Relaxed structures: Fm-3m PtIn2(111) on P63/mmc GaSe(0001)

3 cells of PtIn2(111) on 4 of GaSe(0001), with [11-2] along [11-20]; the film is strained by −3.9% and −3.9% in the plane and +5.4% along its normal. The learned potential PET-MAD placed the film on the substrate, for up to three pairs of terminations. DFT then relaxed up to 6 Å on each side of the interface, with the rest of the substrate held and the rest of the film rigid, and the same atoms of each slab alone.

The strained slab of Fm-3m PtIn2(111) alone (24 In and 12 Pt atoms), relaxed in r2SCAN+rVV10:
36
Lattice="7.515 0 0 -3.7575 6.5082 0 0 0 26.88" pbc="T T F"
In 6.956 0.183 6.632
In 3.199 2.353 6.632
In -0.559 4.522 6.632
Pt 1.944 0.18 7.692
Pt 5.702 2.349 7.692
Pt 1.944 4.519 7.692
In 4.449 0.179 8.725
In 0.691 2.348 8.725
In 4.449 4.518 8.725
In 1.947 0.185 10.486
In 5.705 2.355 10.486
In 1.947 4.524 10.486
Pt 4.451 0.184 11.536
Pt 0.694 2.353 11.536
Pt 4.451 4.523 11.536
In 6.955 0.182 12.547
In 3.198 2.351 12.547
In -0.56 4.521 12.547
In 4.449 0.182 14.333
In 0.692 2.352 14.333
In 4.449 4.521 14.333
Pt 6.956 0.183 15.384
Pt 3.198 2.352 15.384
Pt -0.559 4.522 15.384
In 1.949 0.184 16.427
In 5.706 2.354 16.427
In 1.949 4.523 16.427
In 6.957 0.182 18.189
In 3.2 2.351 18.189
In -0.558 4.521 18.189
Pt 1.95 0.182 19.273
Pt 5.707 2.352 19.273
Pt 1.95 4.521 19.273
In 4.456 0.182 20.253
In 0.698 2.351 20.253
In 4.456 4.521 20.253
